Relaxed crystal structures

NiRuSe4 (P21/c), relaxed in r2SCAN:
{"group": "P2_1/c", "cell": {"a": 6.002, "b": 6.006, "c": 6.004, "beta": 90.21}, "sites": [["Ni", "2a", 0, 0, 0], ["Ru", "2d", 0.5, 0, 0.5], ["Se", "4e", 0.1194, 0.115, 0.3866], ["Se", "4e", 0.3871, 0.6204, 0.3788]]}

Ni2SeS (P-6m2), relaxed in r2SCAN:
{"group": "P-6m2", "cell": {"a": 3.566, "c": 5.486}, "sites": [["Ni", "2g", 0, 0, 0.2394], ["S", "1c", "1/3", "2/3", 0], ["Se", "1f", "2/3", "1/3", 0.5]]}

NiSe (P63/mmc), relaxed in r2SCAN:
{"group": "P6_3/mmc", "cell": {"a": 3.627, "c": 11.38}, "sites": [["Ni", "4f", "1/3", "2/3", 0.1282], ["Se", "2a", 0, 0, 0], ["Se", "2d", "1/3", "2/3", 0.75]]}

Ni2PdSe3 (P63/mcm), relaxed in r2SCAN:
{"group": "P6_3/mcm", "cell": {"a": 6.449, "c": 5.611}, "sites": [["Pd", "2b", 0, 0, 0], ["Ni", "4d", "1/3", "2/3", 0], ["Se", "6g", 0.3459, 0, 0.25]]}

Ni2TeSe (P-6m2), relaxed in r2SCAN:
{"group": "P-6m2", "cell": {"a": 3.863, "c": 5.43}, "sites": [["Ni", "2g", 0, 0, 0.2406], ["Se", "1c", "1/3", "2/3", 0], ["Te", "1f", "2/3", "1/3", 0.5]]}

Ni4TeSe3 (Pmm2), relaxed in r2SCAN:
{"group": "Pmm2", "cell": {"a": 3.77, "b": 5.494, "c": 6.54}, "sites": [["Ni", "2g", 0, 0.2508, 0.99], ["Ni", "2h", 0.5, 0.2593, 0.508], ["Te", "1a", 0, 0, 0.3339], ["Se", "1c", 0.5, 0, 0.8291], ["Se", "1b", 0, 0.5, 0.6699], ["Se", "1d", 0.5, 0.5, 0.1598]]}

Ni2SeS (P-6m2), relaxed in r2SCAN:
{"group": "P-6m2", "cell": {"a": 3.567, "c": 16.458}, "sites": [["Ni", "2g", 0, 0, 0.0865], ["Ni", "2g", 0, 0, 0.2598], ["Ni", "2g", 0, 0, 0.4198], ["Se", "1c", "1/3", "2/3", 0], ["Se", "2i", "2/3", "1/3", 0.1726], ["S", "2h", "1/3", "2/3", 0.3392], ["S", "1f", "2/3", "1/3", 0.5]]}

BaNiSe2 (P4/nmm), relaxed in r2SCAN:
{"group": "P4/nmm", "origin": 2, "cell": {"a": 4.659, "c": 9.274}, "sites": [["Ba", "2c", 0.25, 0.25, 0.1984], ["Ni", "2c", 0.25, 0.25, 0.5863], ["Se", "2c", 0.25, 0.25, 0.8463], ["Se", "2b", 0.75, 0.25, 0.5]]}

NiSeS (P213), relaxed in r2SCAN:
{"group": "P2_13", "cell": {"a": 5.865}, "sites": [["Ni", "4a", 0.9901, 0.9901, 0.9901], ["S", "4a", 0.3921, 0.3921, 0.3921], ["Se", "4a", 0.612, 0.612, 0.612]]}

Ni3Se2S (P63/mmc), relaxed in r2SCAN:
{"group": "P6_3/mmc", "cell": {"a": 3.603, "c": 16.498}, "sites": [["Ni", "2a", 0, 0, 0], ["Ni", "4e", 0, 0, 0.1709], ["Se", "4f", "1/3", "2/3", 0.0851], ["S", "2d", "1/3", "2/3", 0.75]]}

Ni3Se2S (Cm), relaxed in r2SCAN:
{"group": "Cm", "cell": {"a": 6.001, "b": 10.023, "c": 3.275, "beta": 111}, "sites": [["Ni", "2a", 0.736, 0, 0.3485], ["Ni", "4b", 0.1409, 0.1226, 0.6083], ["S", "2a", 0.3402, 0, 0.2134], ["Se", "4b", 0.835, 0.1694, 0.8895]]}

Ni3Se2S (Cmcm), relaxed in r2SCAN:
{"group": "Cmcm", "cell": {"a": 10.82, "b": 6.258, "c": 5.475}, "sites": [["Ni", "4a", 0, 0, 0], ["Ni", "8e", 0.3424, 0, 0], ["S", "4c", 0, 0.3331, 0.25], ["Se", "8g", 0.1675, 0.8342, 0.25]]}
